Relaxed structures from a DFT study of interstitial O at the coincidence interface of CoAl(110) with Si-terminated 3C-SiC(111)

They can include metastable forms and reference structures, such as a clean host or a free molecule. Learned potentials proposed many of the starting structures, and made any amorphous part.

A slab (Al56C44Co56OSi44, net moment 5.4 μB), relaxed in r2SCAN with the first 38 atoms held:
201
Lattice="0 7.9847 0 -11.2921 0 0 0 0 35.11" pbc="T T F"
Si -11.187 0.045 14.008
Si -6.07 1.523 14.032
Si -9.134 2.209 14.029
Si -0.865 2.932 14.034
Si -3.974 3.649 14.024
Si -7.078 4.422 14.046
Si -10.122 5.13 14.016
Si -8.123 7.303 14.042
Si -2.944 0.818 14.053
Si -1.914 5.816 14.061
Si -5.025 6.6 14.153
C -10.834 1.752 14.62
C -8.781 3.946 14.565
C -4.68 0.401 14.7
C -7.77 1.037 14.666
C -2.584 2.525 14.655
C -5.688 3.203 14.692
C -0.515 4.695 14.684
C -6.773 6.158 14.713
C -9.86 6.859 14.686
C -1.639 7.537 14.672
C -3.655 5.357 14.825
Co -10.761 5.861 16.419
Co -2.365 6.054 16.444
Co -5.13 1.89 16.463
Al -9.284 3.845 16.522
Al -6.524 7.85 16.493
Al -9.372 7.861 16.482
Al -0.927 0.012 16.556
Co -7.895 1.794 16.568
Co -10.766 1.88 16.614
Co -2.351 2.011 16.609
Al -6.412 3.842 16.59
Al -0.85 3.897 16.56
Al -3.637 3.96 16.584
Co -7.697 5.817 16.551
Co -5.023 5.9 16.621
Al -3.747 7.962 16.569
O -3.774 7.381 5.316
Si -3.082 0.441 6.53
Si -9.073 2.081 6.505
Si -0.878 2.766 6.453
Si -3.978 3.536 6.471
Si -7.001 4.27 6.465
Si -10.108 4.967 6.487
Si -1.881 5.678 6.498
Si -4.788 6.604 6.519
Si -8.052 7.182 6.467
Si -11.15 7.877 6.494
Si -6.003 1.346 6.617
C -2.634 2.255 6.957
C -6.601 6.03 6.963
C -7.737 0.897 7.145
C -10.8 1.614 7.095
C -5.674 3.093 7.13
C -8.724 3.814 7.093
C -0.534 4.484 7.094
C -3.605 5.249 7.111
C -9.774 6.694 7.09
C -1.581 7.413 7.108
C -4.706 0.225 7.383
Si -7.735 0.916 9.04
Si -10.809 1.643 8.993
Si -2.613 2.34 8.953
Si -5.673 3.111 9.028
Si -8.742 3.824 8.991
Si -0.539 4.531 8.987
Si -3.617 5.275 9.011
Si -6.666 6.024 8.963
Si -9.781 6.72 8.989
Si -1.575 7.443 9.011
Si -4.672 0.211 9.171
C -9.458 0.454 9.626
C -1.241 1.189 9.606
C -7.389 2.646 9.634
C -10.461 3.364 9.611
C -2.263 4.069 9.589
C -5.334 4.837 9.634
C -8.394 5.551 9.588
C -0.213 6.255 9.613
C -4.309 1.946 9.68
C -3.284 6.986 9.687
C -6.391 7.712 9.703
Si -9.464 0.484 11.516
Si -1.242 1.219 11.508
Si -7.397 2.666 11.524
Si -10.466 3.387 11.504
Si -2.258 4.1 11.501
Si -5.34 4.859 11.538
Si -8.414 5.568 11.501
Si -0.217 6.28 11.508
Si -4.312 1.952 11.551
Si -3.285 7.009 11.574
Si -6.385 7.734 11.579
C -11.188 0.02 12.118
C -6.036 1.483 12.15
C -9.11 2.2 12.123
C -0.892 2.942 12.124
C -7.048 4.392 12.147
C -10.136 5.115 12.114
C -2.95 0.763 12.159
C -3.975 3.676 12.151
C -1.934 5.81 12.162
C -5.005 6.562 12.228
C -8.112 7.283 12.162
Al -9.325 1.876 18.529
Al -6.497 1.878 18.535
Co -10.737 3.902 18.526
Co -7.9 3.865 18.519
Al -9.324 5.871 18.473
Al -0.866 5.914 18.485
Co -7.92 7.844 18.524
Co -10.74 7.869 18.529
Co -5.12 7.889 18.543
Co -2.288 7.928 18.541
Al -3.709 1.912 18.556
Al -0.867 1.917 18.556
Co -5.059 3.893 18.566
Co -2.268 3.93 18.558
Al -6.484 5.871 18.59
Al -3.665 5.921 18.578
Co -10.734 1.899 20.541
Co -7.923 1.893 20.538
Co -5.098 1.898 20.549
Al -9.326 3.891 20.527
Al -6.502 3.888 20.547
Al -0.852 3.904 20.538
Co -10.736 5.889 20.515
Co -7.92 5.875 20.54
Co -2.263 5.905 20.542
Al -9.327 7.877 20.525
Al -6.513 7.88 20.543
Al -3.686 7.894 20.55
Al -0.855 7.89 20.534
Co -2.265 1.903 20.556
Al -3.674 3.901 20.559
Co -5.089 5.892 20.569
Al -9.329 1.898 22.545
Al -0.853 1.898 22.548
Co -10.736 3.897 22.532
Co -7.918 3.892 22.539
Co -5.093 3.89 22.546
Co -2.265 3.897 22.541
Al -9.329 5.888 22.542
Al -0.853 5.893 22.544
Co -10.737 7.884 22.529
Co -7.919 7.884 22.533
Co -5.094 7.89 22.543
Co -2.266 7.885 22.541
Al -6.508 1.897 22.552
Al -3.68 1.898 22.555
Al -6.506 5.888 22.551
Al -3.678 5.893 22.555
Co -10.737 1.897 24.541
Co -7.917 1.896 24.54
Co -5.093 1.897 24.547
Co -2.267 1.898 24.541
Al -9.327 3.894 24.543
Al -6.506 3.893 24.546
Al -3.68 3.894 24.547
Al -0.854 3.895 24.544
Co -10.737 5.89 24.541
Co -7.918 5.892 24.539
Co -5.093 5.89 24.543
Co -2.266 5.889 24.541
Al -9.329 7.886 24.543
Al -6.505 7.886 24.546
Al -3.68 7.886 24.546
Al -0.855 7.886 24.543
Co -10.738 3.892 26.517
Co -7.916 3.894 26.516
Co -5.092 3.896 26.518
Co -2.268 3.893 26.518
Co -10.738 7.888 26.517
Co -7.916 7.887 26.517
Co -5.092 7.884 26.518
Co -2.268 7.887 26.517
Al -9.326 1.898 26.584
Al -6.504 1.898 26.585
Al -3.681 1.897 26.585
Al -0.857 1.897 26.585
Al -9.327 5.89 26.584
Al -6.506 5.89 26.585
Al -3.678 5.89 26.585
Al -0.856 5.89 26.584
Co -10.738 1.898 28.571
Co -7.915 1.899 28.571
Co -5.092 1.898 28.571
Co -2.269 1.897 28.571
Al -9.327 3.894 28.596
Al -6.504 3.894 28.596
Al -3.679 3.894 28.596
Al -0.858 3.894 28.596
Co -10.738 5.89 28.571
Co -7.916 5.889 28.57
Co -5.092 5.89 28.572
Co -2.268 5.89 28.571
Al -9.326 7.886 28.597
Al -6.505 7.886 28.596
Al -3.68 7.886 28.596
Al -0.857 7.886 28.596

A slab (Al56C44Co56OSi44, net moment 8.6 μB), relaxed in r2SCAN with the first 38 atoms held:
201
Lattice="0 7.9847 0 -11.2921 0 0 0 0 35.11" pbc="T T F"
Si -11.187 0.045 14.008
Si -6.07 1.523 14.032
Si -9.134 2.209 14.029
Si -0.865 2.932 14.034
Si -3.974 3.649 14.024
Si -7.078 4.422 14.046
Si -10.122 5.13 14.016
Si -8.123 7.303 14.042
Si -2.944 0.818 14.053
Si -1.914 5.816 14.061
Si -5.025 6.6 14.153
C -10.834 1.752 14.62
C -8.781 3.946 14.565
C -4.68 0.401 14.7
C -7.77 1.037 14.666
C -2.584 2.525 14.655
C -5.688 3.203 14.692
C -0.515 4.695 14.684
C -6.773 6.158 14.713
C -9.86 6.859 14.686
C -1.639 7.537 14.672
C -3.655 5.357 14.825
Co -10.761 5.861 16.419
Co -2.365 6.054 16.444
Co -5.13 1.89 16.463
Al -9.284 3.845 16.522
Al -6.524 7.85 16.493
Al -9.372 7.861 16.482
Al -0.927 0.012 16.556
Co -7.895 1.794 16.568
Co -10.766 1.88 16.614
Co -2.351 2.011 16.609
Al -6.412 3.842 16.59
Al -0.85 3.897 16.56
Al -3.637 3.96 16.584
Co -7.697 5.817 16.551
Co -5.023 5.9 16.621
Al -3.747 7.962 16.569
Si -2.93 0.623 6.509
Si -6.002 1.35 6.515
Si -9.081 2.072 6.505
Si -0.874 2.8 6.498
Si -3.953 3.532 6.506
Si -7.028 4.255 6.505
Si -10.111 4.977 6.498
Si -1.903 5.707 6.503
Si -4.979 6.434 6.51
Si -8.057 7.156 6.51
Si -11.142 7.879 6.505
C -4.644 0.169 7.13
C -7.72 0.892 7.123
C -10.803 1.619 7.107
C -2.592 2.347 7.11
C -5.668 3.075 7.12
C -8.748 3.797 7.107
C -0.539 4.523 7.104
C -3.619 5.253 7.12
C -6.696 5.976 7.121
C -9.778 6.698 7.112
C -1.569 7.427 7.119
Si -4.648 0.192 9.028
Si -7.724 0.916 9.021
Si -10.808 1.644 9.005
Si -2.596 2.372 9.008
Si -5.671 3.101 9.018
Si -8.752 3.821 9.006
Si -0.543 4.545 9.002
Si -3.621 5.278 9.019
Si -6.698 6 9.019
Si -9.784 6.721 9.01
Si -1.575 7.452 9.018
C -9.448 0.458 9.626
C -1.235 1.192 9.627
C -4.311 1.917 9.638
C -7.388 2.643 9.631
C -10.47 3.366 9.619
C -2.26 4.093 9.628
C -5.335 4.824 9.647
C -8.417 5.542 9.631
C -0.215 6.265 9.628
C -3.29 6.996 9.657
C -6.363 7.716 9.655
Si -9.457 0.485 11.515
Si -1.238 1.219 11.518
Si -4.316 1.936 11.529
Si -7.396 2.664 11.522
Si -10.47 3.388 11.511
Si -2.258 4.11 11.518
Si -5.337 4.85 11.543
Si -8.424 5.564 11.521
Si -0.22 6.284 11.518
Si -3.294 7.018 11.558
Si -6.369 7.739 11.554
C -11.182 0.022 12.124
C -6.035 1.481 12.146
C -9.109 2.202 12.124
C -0.893 2.944 12.133
C -3.976 3.663 12.146
C -10.144 5.116 12.127
C -2.951 0.763 12.156
C -7.049 4.389 12.152
C -1.941 5.821 12.166
C -5.005 6.56 12.221
C -8.1 7.285 12.153
Al -9.325 1.876 18.53
Al -6.496 1.877 18.536
Co -10.737 3.902 18.525
Co -7.9 3.865 18.519
Al -9.325 5.871 18.473
Al -0.866 5.914 18.486
Co -7.92 7.843 18.524
Co -10.741 7.869 18.528
Co -5.119 7.889 18.543
Co -2.287 7.927 18.541
Al -3.709 1.912 18.557
Al -0.867 1.916 18.556
Co -5.059 3.892 18.566
Co -2.268 3.93 18.558
Al -6.483 5.87 18.59
Al -3.665 5.92 18.579
Co -10.734 1.899 20.539
Co -7.923 1.892 20.539
Al -9.327 3.89 20.527
Al -6.503 3.887 20.548
Al -0.852 3.903 20.538
Co -10.736 5.888 20.514
Co -7.921 5.875 20.54
Co -2.262 5.904 20.542
Al -9.328 7.876 20.526
Al -6.513 7.88 20.544
Al -0.854 7.89 20.534
Co -5.098 1.897 20.551
Co -2.264 1.902 20.557
Al -3.673 3.9 20.56
Co -5.089 5.891 20.57
Al -3.686 7.893 20.551
Al -9.331 1.896 22.547
Co -10.736 3.896 22.531
Co -7.92 3.892 22.54
Co -5.093 3.889 22.547
Co -2.262 3.896 22.543
Al -9.332 5.887 22.544
Al -0.85 5.892 22.546
Co -10.737 7.883 22.526
Co -7.92 7.883 22.536
Co -5.094 7.889 22.545
Co -2.265 7.884 22.544
Al -6.51 1.895 22.553
Al -3.677 1.896 22.556
Al -0.851 1.897 22.55
Al -6.509 5.888 22.552
Al -3.675 5.892 22.556
Co -10.737 1.898 24.542
Co -7.921 1.893 24.544
Co -5.093 1.896 24.544
Co -2.263 1.895 24.546
Al -6.509 3.892 24.546
Al -3.677 3.892 24.547
Co -10.737 5.887 24.543
Co -7.922 5.892 24.544
Co -5.093 5.889 24.54
Co -2.262 5.888 24.546
Al -9.332 7.884 24.548
Al -0.852 7.884 24.549
Al -9.332 3.893 24.552
Al -0.85 3.893 24.553
Al -6.505 7.885 24.55
Al -3.679 7.885 24.551
Co -10.738 3.89 26.548
Co -7.914 3.892 26.519
Co -5.092 3.895 26.511
Co -2.27 3.891 26.52
Co -10.737 7.886 26.517
Co -7.913 7.885 26.535
Co -5.092 7.882 26.527
Co -2.271 7.885 26.534
Al -9.329 1.892 26.596
Al -6.499 1.897 26.573
Al -3.685 1.897 26.573
Al -0.854 1.891 26.596
Al -9.33 5.893 26.595
Al -6.501 5.887 26.573
Al -3.683 5.887 26.574
Al -0.853 5.893 26.596
Co -10.738 1.866 28.643
Co -7.887 1.915 28.551
Co -5.092 1.898 28.554
Co -2.297 1.913 28.551
Al -9.316 3.892 28.584
Al -6.488 3.893 28.593
Al -3.695 3.893 28.594
Al -0.868 3.892 28.584
Co -10.738 5.919 28.64
Co -7.888 5.87 28.551
Co -5.092 5.887 28.556
Co -2.295 5.871 28.551
Al -9.225 7.884 28.649
Al -6.491 7.884 28.625
Al -3.694 7.884 28.624
Al -0.958 7.884 28.648
O -10.738 7.893 29.614

A slab (Al56C44Co56OSi44, net moment 5.4 μB), relaxed in r2SCAN with the first 38 atoms held:
201
Lattice="0 7.9847 0 -11.2921 0 0 0 0 35.11" pbc="T T F"
Si -11.187 0.045 14.008
Si -6.07 1.523 14.032
Si -9.134 2.209 14.029
Si -0.865 2.932 14.034
Si -3.974 3.649 14.024
Si -7.078 4.422 14.046
Si -10.122 5.13 14.016
Si -8.123 7.303 14.042
Si -2.944 0.818 14.053
Si -1.914 5.816 14.061
Si -5.025 6.6 14.153
C -10.834 1.752 14.62
C -8.781 3.946 14.565
C -4.68 0.401 14.7
C -7.77 1.037 14.666
C -2.584 2.525 14.655
C -5.688 3.203 14.692
C -0.515 4.695 14.684
C -6.773 6.158 14.713
C -9.86 6.859 14.686
C -1.639 7.537 14.672
C -3.655 5.357 14.825
Co -10.761 5.861 16.419
Co -2.365 6.054 16.444
Co -5.13 1.89 16.463
Al -9.284 3.845 16.522
Al -6.524 7.85 16.493
Al -9.372 7.861 16.482
Al -0.927 0.012 16.556
Co -7.895 1.794 16.568
Co -10.766 1.88 16.614
Co -2.351 2.011 16.609
Al -6.412 3.842 16.59
Al -0.85 3.897 16.56
Al -3.637 3.96 16.584
Co -7.697 5.817 16.551
Co -5.023 5.9 16.621
Al -3.747 7.962 16.569
O -11.245 7.666 4.828
Si -11.141 7.852 6.364
Si -2.932 0.618 6.505
Si -6.004 1.351 6.507
Si -9.098 2.065 6.528
Si -0.87 2.768 6.469
Si -3.954 3.506 6.487
Si -7.027 4.255 6.495
Si -10.089 5.01 6.485
Si -4.998 6.45 6.499
Si -8.073 7.148 6.518
Si -1.879 5.733 6.792
C -4.648 0.17 7.133
C -7.723 0.892 7.107
C -10.815 1.591 7.088
C -2.59 2.344 7.108
C -5.666 3.076 7.118
C -8.75 3.796 7.098
C -0.538 4.524 7.054
C -3.61 5.251 7.07
C -6.695 5.972 7.125
C -9.782 6.707 7.132
C -1.566 7.449 7.151
Si -4.653 0.192 9.028
Si -7.729 0.916 9.014
Si -10.809 1.635 8.979
Si -2.598 2.368 9.003
Si -5.672 3.097 9.013
Si -8.75 3.823 8.997
Si -0.536 4.546 9.012
Si -3.624 5.279 9.032
Si -6.703 6 9.017
Si -9.78 6.723 9.004
Si -1.575 7.463 9.046
C -9.449 0.46 9.624
C -1.234 1.199 9.63
C -4.311 1.917 9.636
C -7.389 2.643 9.625
C -10.472 3.362 9.603
C -2.26 4.092 9.62
C -5.334 4.822 9.638
C -8.417 5.539 9.634
C -0.214 6.266 9.633
C -3.294 6.995 9.663
C -6.366 7.716 9.653
Si -9.458 0.487 11.511
Si -1.237 1.22 11.521
Si -4.317 1.935 11.528
Si -7.397 2.664 11.518
Si -10.47 3.388 11.506
Si -2.258 4.109 11.52
Si -5.336 4.85 11.544
Si -8.423 5.563 11.521
Si -0.218 6.283 11.523
Si -3.298 7.017 11.565
Si -6.373 7.74 11.553
C -11.182 0.022 12.122
C -6.035 1.482 12.143
C -9.11 2.203 12.119
C -0.893 2.945 12.129
C -3.976 3.663 12.143
C -7.047 4.388 12.149
C -10.143 5.113 12.126
C -2.952 0.763 12.154
C -1.942 5.821 12.164
C -5.007 6.56 12.22
C -8.102 7.285 12.152
Al -9.325 1.876 18.53
Al -6.497 1.877 18.535
Co -10.737 3.902 18.526
Co -7.9 3.865 18.518
Al -9.325 5.871 18.473
Al -0.866 5.914 18.485
Co -7.92 7.843 18.524
Co -10.74 7.869 18.529
Co -5.12 7.889 18.542
Co -2.288 7.928 18.54
Al -3.709 1.912 18.556
Al -0.867 1.917 18.556
Co -5.059 3.893 18.566
Co -2.268 3.929 18.558
Al -6.484 5.87 18.59
Al -3.665 5.921 18.578
Co -10.735 1.899 20.541
Co -7.923 1.893 20.538
Co -5.098 1.897 20.549
Al -9.326 3.891 20.527
Al -6.503 3.888 20.547
Al -0.852 3.903 20.538
Co -10.736 5.889 20.515
Co -7.92 5.875 20.54
Co -2.263 5.904 20.541
Al -9.327 7.876 20.525
Al -6.513 7.88 20.543
Al -3.687 7.893 20.55
Al -0.855 7.89 20.533
Co -2.265 1.903 20.555
Al -3.674 3.901 20.559
Co -5.089 5.892 20.569
Al -9.329 1.897 22.545
Al -0.853 1.897 22.548
Co -10.736 3.896 22.532
Co -7.918 3.892 22.539
Co -5.094 3.89 22.546
Co -2.265 3.896 22.541
Al -9.329 5.887 22.541
Al -0.853 5.892 22.544
Co -10.737 7.884 22.529
Co -7.919 7.884 22.533
Co -5.095 7.889 22.543
Co -2.266 7.884 22.541
Al -6.508 1.896 22.552
Al -3.68 1.897 22.555
Al -6.506 5.887 22.551
Al -3.678 5.892 22.554
Co -10.737 1.897 24.541
Co -7.917 1.895 24.54
Co -5.093 1.897 24.547
Co -2.268 1.897 24.541
Al -9.327 3.893 24.543
Al -6.506 3.892 24.546
Al -3.68 3.893 24.547
Al -0.855 3.894 24.544
Co -10.737 5.89 24.541
Co -7.918 5.891 24.539
Co -5.093 5.889 24.543
Co -2.266 5.888 24.541
Al -9.329 7.885 24.543
Al -6.505 7.886 24.546
Al -3.68 7.885 24.546
Al -0.856 7.885 24.543
Co -10.738 3.891 26.517
Co -7.916 3.893 26.516
Co -5.092 3.895 26.518
Co -2.268 3.892 26.518
Co -10.738 7.887 26.517
Co -7.916 7.886 26.517
Co -5.093 7.883 26.518
Co -2.268 7.886 26.517
Al -9.326 1.897 26.584
Al -6.504 1.897 26.585
Al -3.681 1.896 26.585
Al -0.857 1.896 26.584
Al -9.327 5.889 26.584
Al -6.506 5.889 26.585
Al -3.679 5.889 26.585
Al -0.857 5.889 26.584
Co -10.738 1.896 28.571
Co -7.915 1.897 28.571
Co -5.092 1.896 28.57
Co -2.269 1.896 28.571
Al -9.327 3.893 28.596
Al -6.504 3.893 28.596
Al -3.68 3.893 28.596
Al -0.858 3.893 28.596
Co -10.738 5.889 28.571
Co -7.916 5.888 28.57
Co -5.092 5.889 28.572
Co -2.268 5.889 28.57
Al -9.326 7.885 28.597
Al -6.505 7.885 28.596
Al -3.68 7.885 28.596
Al -0.858 7.885 28.596
